Relaxed structures from a DFT study of interstitial O in a stack of amorphous SiO2 between W(110) electrodes with 1.8 more O per nm²

They can include metastable forms and reference structures, such as a clean host or a free molecule. Learned potentials proposed many of the starting structures, and made any amorphous part.

A periodic cell (O89Si42W80), relaxed in r2SCAN:
211
Lattice="10.3903 0 0 -0.9665 10.9352 0 -0.2517 0.1854 28.5245" pbc="T T T"
W 9.927 2.7 0.025
W 7.217 3.422 0.016
W 1.865 4.608 0.032
W 1.566 7.45 0.048
W 4.184 9.594 0.007
W 7.496 0.697 0.068
W 4.817 1.365 0.111
W 6.997 6.147 0.09
W 9.46 8.026 0.097
W 9.226 10.796 0.058
W 3.607 0.294 2.21
W 0.942 0.96 2.219
W 8.652 1.653 2.214
W 6.007 2.386 2.238
W 3.345 3.04 2.222
W 0.67 3.682 2.226
W 8.433 4.38 2.213
W 5.741 5.091 2.199
W 3.117 5.776 2.217
W 0.466 6.401 2.218
W 8.201 7.099 2.205
W 5.526 7.845 2.23
W 2.885 8.508 2.185
W 0.235 9.16 2.238
W 7.95 9.853 2.211
W 5.295 10.558 2.264
W 9.636 5.424 4.438
W 4.304 6.794 4.439
W 6.741 8.831 4.449
W 7.456 0.647 4.474
W 4.8 1.32 4.477
W 2.152 1.996 4.453
W 9.878 2.682 4.482
W 7.213 3.375 4.461
W 4.55 4.056 4.473
W 1.9 4.734 4.463
W 6.976 6.098 4.457
W 1.67 7.469 4.457
W 9.404 8.156 4.454
W 4.068 9.536 4.469
W 1.423 10.205 4.465
W 9.16 10.885 4.465
W 3.6 0.279 6.734
W 0.929 0.965 6.727
W 8.664 1.671 6.728
W 3.355 3.025 6.718
W 0.687 3.706 6.666
W 8.416 4.388 6.703
W 5.758 5.079 6.683
W 3.08 5.761 6.732
W 0.45 6.425 6.698
W 8.192 7.142 6.663
W 5.503 7.817 6.661
W 2.864 8.492 6.69
W 0.24 9.134 6.712
W 7.967 9.894 6.679
W 5.284 10.556 6.739
W 6 2.345 6.766
W 4.279 6.864 8.749
W 2.041 1.997 8.83
W 9.67 5.387 8.796
W 6.984 6.141 8.844
W 6.752 8.803 8.807
W 9.819 2.708 8.93
W 7.21 3.405 8.853
W 1.886 4.734 8.89
W 9.404 8.155 8.896
W 1.497 10.109 8.878
W 9.169 10.784 8.881
W 4.782 1.324 9.046
W 4.5 4.021 9.044
W 4.133 9.489 8.95
W 7.428 0.623 9.069
W 1.664 7.471 9.215
O 3.03 0.692 10.049
O 0.456 1.489 10.344
O 6.243 4.629 10.322
O 8.254 2.484 10.478
O 3.198 4.753 10.632
O 4.563 2.66 10.731
Si 7.606 7.802 10.944
Si 6.086 9.891 10.94
O 1.457 7.367 11.15
O 9.253 7.55 11.275
O 4.444 9.662 11.408
Si 6.948 5.577 11.524
Si 3.483 3.49 11.643
Si 0.775 1.895 11.92
O 2.134 2.72 12.018
Si 8.423 3.048 12.028
O 6.963 8.914 12.024
O 8.141 4.637 12.107
Si 0.229 7.561 12.179
O 9.947 2.793 12.462
O 5.828 5.874 12.645
O 0.879 0.604 12.84
O 0.19 9.01 12.852
Si 3.882 10.08 12.886
O 2.332 10.477 12.897
O 7.412 2.33 13.035
O 4.081 3.973 13.057
O 5.658 0.466 13.284
Si 0.82 10.354 13.425
O 0.283 6.52 13.454
Si 4.872 5.197 13.745
O 4.203 8.905 13.937
Si 6.787 1.268 14.066
O 3.888 6.31 14.334
O 7.928 0.257 14.609
Si 3.604 7.78 14.912
O 2.002 7.891 14.926
O 5.729 4.642 14.966
Si 0.666 6.976 14.98
O 0.699 10.378 15.034
O 6.09 2.034 15.308
O -0.447 7.982 15.571
Si 6.056 3.487 16.015
O 0.889 5.805 16.056
Si -0.153 9.488 16.092
Si 7.507 11.037 16.124
O 8.782 10.108 16.258
O 4.186 8.031 16.391
O 7.557 3.847 16.498
O 8.868 1.549 16.659
O -0.165 3.65 16.897
O 6.357 10.402 17.04
Si 8.773 3.04 17.189
O 4.946 3.453 17.188
Si 0.889 4.791 17.309
O 2.406 4.253 17.456
O 0.65 9.476 17.484
O 5.047 0.313 18.008
Si 4.144 7.861 17.995
Si 3.652 3.521 18.171
O 4.798 6.421 18.307
Si 5.463 10.467 18.352
O 2.616 8.044 18.537
O 3.166 2.037 18.589
O 8.411 3.018 18.746
O 0.376 5.385 18.74
O 5.082 8.947 18.748
Si 1.428 9.126 18.843
Si 3.99 0.776 19.155
O 4.137 4.276 19.528
O 2.037 10.484 19.485
O 7.147 0.3 19.593
O 6.695 4.973 19.568
Si 5.169 5.525 19.604
O 0.371 8.56 19.921
Si 7.768 3.823 19.978
Si 0.159 5.023 20.317
O 4.86 1.19 20.462
O 1.288 3.927 20.744
O 9.045 4.522 20.677
Si 6.447 1.184 20.78
O 7.014 2.701 20.865
O 4.911 6.434 20.9
O 0.375 6.32 21.234
Si 0.222 7.91 21.394
O 9.18 8.292 22.035
O 4.057 8.728 21.992
O 6.73 0.481 22.205
Si 1.896 3.611 22.215
Si 5.041 7.435 22.154
O 2.8 2.27 22.328
O 6.598 7.813 22.327
O 1.425 8.381 22.35
O 2.834 4.825 22.692
O 2.449 10.746 22.713
O 9.114 1.474 22.75
Si 2.736 9.171 22.838
Si 7.923 8.402 23.044
O 0.606 3.372 23.182
Si 7.942 0.457 23.262
Si 2.691 1.063 23.409
O 7.611 9.932 23.419
O 4.517 6.668 23.464
O 1.095 0.833 23.681
Si -0.049 1.985 23.688
Si 3.768 5.318 23.906
O 4.938 4.273 24.312
O 8.284 7.632 24.423
O 2.989 8.835 24.394
O 7.433 0.972 24.724
O 3.332 1.385 24.865
O 7.398 3.593 24.907
O 9.685 2.229 25.151
O 2.828 5.566 25.173
Si 6.114 4.44 25.406
Si 8.098 2.253 25.464
O 6.572 5.994 25.537
Si 7.917 6.872 25.792
Si 2.576 8.796 25.931
O 1.658 7.501 26.324
O 1.667 10.137 26.264
Si 3.178 0.851 26.416
O 9.123 5.952 26.362
Si 2.504 6.003 26.705
O 5.621 3.877 26.848
O 3.93 8.549 26.83
O 4.743 0.411 26.909
O 7.93 2.293 27.098
O 7.566 7.907 27.052
O 0.809 3.322 27.285
O 7.366 10.609 27.386
W 9.363 5.595 28.267
W 1.957 2.042 28.426
W 4.297 4.332 28.481
W 4.122 7.039 28.494
W 6.501 9.118 28.499
W 1.095 10.348 28.501

A periodic cell (O89Si42W80), relaxed in r2SCAN:
211
Lattice="10.3903 0 0 -0.9665 10.9352 0 -0.2517 0.1854 28.5245" pbc="T T T"
W 4.874 1.271 0
W 9.945 2.688 0.039
W 7.264 3.421 0.021
W 1.898 4.618 0.031
W 7.517 0.682 0.078
W 7.054 6.145 0.109
W 1.616 7.476 0.055
W 9.501 8.028 0.094
W 9.267 10.79 0.054
W 4.154 9.527 0.161
W 3.617 0.293 2.24
W 0.969 0.955 2.216
W 8.678 1.65 2.223
W 6.03 2.375 2.227
W 3.39 3.017 2.205
W 0.703 3.681 2.229
W 8.467 4.377 2.219
W 5.772 5.081 2.205
W 3.143 5.769 2.228
W 0.495 6.401 2.224
W 8.229 7.099 2.212
W 2.898 8.499 2.23
W 0.256 9.161 2.234
W 7.975 9.851 2.213
W 5.561 7.832 2.263
W 5.315 10.565 2.28
W 9.661 5.422 4.442
W 7.482 0.649 4.482
W 4.826 1.32 4.484
W 2.175 1.997 4.461
W 9.904 2.679 4.486
W 7.235 3.371 4.459
W 4.577 4.052 4.478
W 1.928 4.728 4.466
W 7.003 6.09 4.467
W 4.33 6.787 4.452
W 1.689 7.465 4.47
W 9.428 8.156 4.463
W 6.763 8.833 4.454
W 4.091 9.535 4.492
W 1.445 10.205 4.47
W 9.186 10.883 4.47
W 3.621 0.279 6.741
W 0.952 0.964 6.735
W 8.687 1.67 6.733
W 3.375 3.022 6.724
W 0.709 3.705 6.672
W 8.439 4.386 6.709
W 5.779 5.073 6.69
W 3.102 5.759 6.739
W 0.474 6.423 6.704
W 8.214 7.139 6.667
W 5.527 7.812 6.67
W 2.886 8.491 6.698
W 0.262 9.132 6.721
W 7.99 9.896 6.685
W 5.307 10.556 6.746
W 6.022 2.342 6.771
W 2.059 1.998 8.839
W 9.689 5.383 8.803
W 4.301 6.862 8.757
W 6.771 8.804 8.812
W 9.838 2.708 8.94
W 7.23 3.402 8.855
W 1.903 4.731 8.895
W 7.01 6.14 8.852
W 9.422 8.154 8.894
W 1.519 10.111 8.884
W 9.187 10.779 8.889
W 4.513 4.018 9.048
W 4.155 9.489 8.955
W 7.447 0.622 9.08
W 4.801 1.325 9.054
W 1.688 7.474 9.219
O 3.05 0.693 10.055
O 6.25 4.622 10.309
O 0.472 1.484 10.355
O 8.263 2.473 10.483
O 3.207 4.747 10.637
O 4.582 2.662 10.743
Si 7.618 7.796 10.941
Si 6.099 9.886 10.95
O 1.473 7.387 11.154
O 9.265 7.541 11.254
O 4.459 9.671 11.42
Si 6.938 5.568 11.521
Si 3.495 3.487 11.651
Si 0.783 1.898 11.931
O 2.153 2.704 12.027
Si 8.423 3.02 12.042
O 6.976 8.9 12.029
O 8.076 4.595 12.158
Si 0.232 7.569 12.169
O 9.965 2.823 12.449
O 5.776 5.915 12.585
O 0.864 0.615 12.868
O 0.157 9.013 12.852
Si 3.859 10.08 12.885
O 2.304 10.456 12.858
O 7.466 2.226 13.04
O 4.078 3.986 13.066
O 5.591 0.483 13.315
O 0.273 6.514 13.429
Si 0.805 10.349 13.424
Si 4.883 5.216 13.727
O 4.163 8.897 13.931
Si 6.768 1.228 14.088
O 3.919 6.305 14.386
O 7.828 0.142 14.651
O 5.822 4.654 14.882
O 1.987 7.84 14.949
Si 3.591 7.78 14.929
Si 0.633 6.952 14.963
O 0.724 10.349 15.037
O 6.12 2.055 15.315
O -0.469 7.973 15.548
Si 6.089 3.528 15.98
O 0.794 5.746 16.007
Si -0.153 9.468 16.085
Si 7.511 11.035 16.132
O 8.797 10.121 16.239
O 4.169 8.082 16.401
O 8.894 1.596 16.499
O 7.581 3.893 16.492
O 4.936 3.533 17.113
O -0.175 3.634 17.076
Si 8.745 3.017 17.19
O 6.453 10.459 17.18
Si 0.87 4.824 17.326
O 2.397 4.312 17.429
O 0.621 9.421 17.492
O 5.082 0.331 18.021
Si 4.141 7.883 18.004
Si 3.649 3.556 18.106
O 4.791 6.434 18.283
Si 5.478 10.481 18.43
O 3.17 2.058 18.478
O 2.618 8.061 18.56
O 8.243 2.858 18.707
O 0.404 5.518 18.728
O 5.087 8.951 18.767
Si 1.422 9.134 18.853
Si 3.973 0.814 19.109
O 2.013 10.527 19.427
O 4.131 4.272 19.484
O 6.682 4.955 19.514
Si 5.163 5.519 19.568
O 7.091 0.275 19.727
Si 7.716 3.769 19.929
O 0.401 8.596 19.979
Si 0.127 5.073 20.274
O 4.785 1.255 20.441
O 9.04 4.46 20.535
O 1.281 4.005 20.691
Si 6.351 1.216 20.839
O 6.953 2.724 20.899
O 4.908 6.413 20.874
O 0.235 6.335 21.255
Si 0.194 7.93 21.438
O 4.036 8.695 21.977
Si 5.022 7.399 22.14
O 9.159 8.372 22.062
O 2.672 2.199 22.158
Si 1.834 3.583 22.153
O 6.539 0.54 22.294
O 6.582 7.764 22.334
O 1.418 8.308 22.419
O 8.938 1.495 22.719
O 2.803 4.726 22.732
O 2.383 10.705 22.688
Si 2.73 9.142 22.847
Si 7.879 8.423 23.047
O 0.519 3.326 23.084
Si 7.804 0.466 23.286
Si 2.53 1.022 23.269
O 4.477 6.613 23.429
O 7.478 9.939 23.39
O 0.93 0.741 23.452
Si -0.155 1.945 23.586
Si 3.736 5.275 23.92
O 4.912 4.252 24.366
O 8.272 7.681 24.436
O 3.069 8.869 24.398
O 3.015 1.496 24.734
O 7.385 0.952 24.781
O 7.396 3.579 24.92
O 9.671 2.18 25.095
O 2.801 5.585 25.18
Si 6.12 4.438 25.418
Si 8.095 2.234 25.471
O 6.588 5.993 25.502
Si 7.92 6.879 25.784
Si 2.699 8.883 25.949
Si 3.125 1.033 26.307
O 1.758 7.596 26.342
O 1.833 10.248 26.275
O 9.139 5.966 26.351
O 4.75 1.108 26.584
Si 2.527 6.055 26.711
O 4.052 8.697 26.849
O 5.664 3.923 26.892
O 7.973 2.292 27.109
O 7.567 7.885 27.066
O 0.813 3.346 27.3
O 7.383 10.591 27.401
W 9.402 5.604 28.254
W 1.967 2.049 28.44
W 4.329 4.344 28.495
W 4.165 7.013 28.518
W 6.529 9.097 28.517
W 1.181 10.377 28.483

A periodic cell (O89Si42W80), relaxed in r2SCAN:
211
Lattice="10.3903 0 0 -0.9665 10.9352 0 -0.2517 0.1854 28.5245" pbc="T T T"
W 7.37 0.694 -0.002
W 9.799 2.727 0.029
W 7.127 3.45 0.021
W 1.427 10.124 0.049
W 1.864 4.704 0.121
W 6.997 6.16 0.099
W 1.543 7.506 0.067
W 9.413 8.078 0.071
W 4.087 9.579 0.052
W 3.557 0.336 2.205
W 0.893 0.989 2.214
W 8.622 1.681 2.17
W 5.958 2.405 2.203
W 3.329 3.043 2.223
W 8.397 4.411 2.224
W 5.708 5.114 2.219
W 3.079 5.797 2.237
W 0.417 6.446 2.244
W 8.162 7.13 2.204
W 5.486 7.854 2.233
W 2.849 8.528 2.228
W 0.189 9.192 2.242
W 7.907 9.876 2.196
W 5.249 10.596 2.244
W 0.629 3.724 2.255
W 6.701 8.862 4.445
W 7.412 0.673 4.467
W 4.761 1.345 4.476
W 2.112 2.022 4.462
W 9.833 2.701 4.482
W 7.175 3.392 4.454
W 4.506 4.081 4.476
W 1.86 4.76 4.468
W 9.591 5.454 4.451
W 6.937 6.122 4.466
W 4.273 6.824 4.458
W 1.63 7.493 4.471
W 9.36 8.184 4.463
W 4.028 9.565 4.476
W 1.377 10.233 4.469
W 9.112 10.914 4.462
W 3.563 0.308 6.736
W 0.891 0.989 6.731
W 8.629 1.695 6.729
W 3.318 3.05 6.723
W 0.647 3.731 6.671
W 8.377 4.41 6.709
W 5.724 5.101 6.688
W 3.042 5.787 6.738
W 0.413 6.449 6.707
W 8.151 7.169 6.668
W 5.466 7.845 6.666
W 2.825 8.519 6.696
W 0.2 9.163 6.716
W 7.927 9.921 6.678
W 5.247 10.584 6.739
W 5.963 2.371 6.767
W 2.002 2.024 8.838
W 9.629 5.412 8.799
W 4.24 6.889 8.753
W 6.714 8.83 8.808
W 9.786 2.725 8.937
W 7.179 3.425 8.857
W 1.851 4.756 8.899
W 6.942 6.164 8.851
W 9.365 8.177 8.894
W 1.46 10.139 8.881
W 9.134 10.812 8.887
W 4.749 1.345 9.045
W 4.463 4.05 9.047
W 4.097 9.515 8.959
W 7.398 0.643 9.071
W 1.623 7.502 9.216
O 2.996 0.718 10.053
O 6.207 4.644 10.321
O 0.419 1.495 10.36
O 8.224 2.5 10.481
O 3.159 4.77 10.643
O 4.529 2.68 10.724
Si 7.574 7.808 10.945
Si 6.065 9.912 10.942
O 1.422 7.41 11.151
O 9.216 7.552 11.289
O 4.417 9.683 11.394
Si 6.915 5.58 11.53
Si 3.448 3.5 11.643
Si 0.746 1.896 11.936
O 2.103 2.725 12.02
Si 8.392 3.038 12.039
O 6.928 8.92 12.023
O 8.084 4.621 12.135
Si 0.195 7.577 12.186
O 9.92 2.801 12.471
O 5.788 5.883 12.641
O 0.864 0.619 12.876
O 0.127 9.017 12.88
Si 3.852 10.068 12.878
O 2.296 10.442 12.883
O 7.404 2.272 13.032
O 4.053 3.968 13.058
O 5.602 0.459 13.311
O 0.286 6.521 13.447
Si 0.794 10.348 13.442
Si 4.856 5.181 13.747
O 4.194 8.875 13.901
Si 6.777 1.218 14.071
O 3.886 6.285 14.37
O 7.89 0.159 14.589
O 5.732 4.603 14.941
Si 3.617 7.771 14.909
O 2.015 7.876 14.94
Si 0.693 6.941 14.977
O 0.718 10.346 15.056
O 6.131 2.001 15.33
O -0.408 7.927 15.621
Si 6.111 3.473 15.997
O 0.947 5.718 15.99
Si -0.124 9.446 16.117
Si 7.559 11.028 16.078
O 8.801 10.058 16.24
O 8.997 1.575 16.44
O 7.637 3.862 16.39
O 4.23 8.048 16.372
O -0.128 3.64 17.027
Si 8.8 3.001 17.113
O 6.452 10.502 17.101
O 5.043 3.445 17.212
Si 0.98 4.769 17.293
O 2.485 4.189 17.422
O 0.668 9.449 17.519
Si 4.216 7.862 17.976
O 5.139 0.315 18.084
Si 3.736 3.505 18.181
O 4.871 6.417 18.274
Si 5.554 10.464 18.404
O 2.693 8.053 18.531
O 8.243 2.834 18.611
O 3.276 2.032 18.661
O 0.545 5.457 18.705
O 5.183 8.925 18.72
Si 1.487 9.107 18.861
Si 4.072 0.754 19.228
O 4.196 4.298 19.525
O 6.761 4.939 19.543
O 2.087 10.473 19.492
Si 5.247 5.531 19.58
O 7.23 0.22 19.691
Si 7.794 3.724 19.878
O 0.463 8.514 19.96
Si 0.248 4.971 20.232
O 9.164 4.343 20.451
O 4.942 1.105 20.56
O 1.418 3.914 20.656
Si 6.539 1.136 20.852
O 7.076 2.668 20.868
O 5.006 6.46 20.866
O 0.293 6.229 21.219
Si 0.253 7.82 21.405
O 4.062 8.733 21.955
Si 2.01 3.614 22.137
Si 5.083 7.466 22.121
O 9.232 8.266 22.059
O 6.897 0.502 22.291
O 2.903 2.263 22.298
O 6.626 7.892 22.305
O 1.485 8.159 22.384
O 2.912 4.854 22.618
O 2.239 10.623 22.57
O 9.361 1.402 22.822
Si 2.716 9.101 22.804
O 0.704 3.441 23.086
Si 7.969 8.386 23.059
Si 8.131 0.459 23.328
Si 2.856 1.041 23.375
O 4.573 6.691 23.434
O 7.732 9.909 23.504
Si 0.102 2.108 23.759
Si 3.757 5.381 23.88
O 1.336 1.069 23.99
O 4.865 4.303 24.352
O 8.265 7.554 24.415
O 3.019 8.834 24.368
O 3.918 1.116 24.608
O 7.637 1.013 24.778
O 7.303 3.613 24.929
O 9.716 2.573 25.1
O 2.774 5.684 25.107
Si 6.032 4.457 25.446
Si 8.162 2.373 25.479
O 6.516 6.002 25.608
Si 7.895 6.845 25.808
Si 2.586 8.781 25.908
Si 3.801 0.697 26.195
O 1.833 10.234 26.192
O 1.591 7.548 26.306
O 9.097 5.927 26.375
Si 2.286 5.959 26.643
O 3.925 8.55 26.826
O 2.966 1.944 26.876
O 5.514 3.873 26.87
O 7.961 2.378 27.124
O 7.569 7.897 27.065
O 0.175 1.613 27.374
O 7.264 10.627 27.351
W 9.406 5.529 28.275
W 4.491 1.433 28.507
W 1.785 2.229 28.486
W 4.28 4.415 28.507
W 4.092 7.034 28.508
W 6.489 9.136 28.516
W 8.971 10.952 28.513
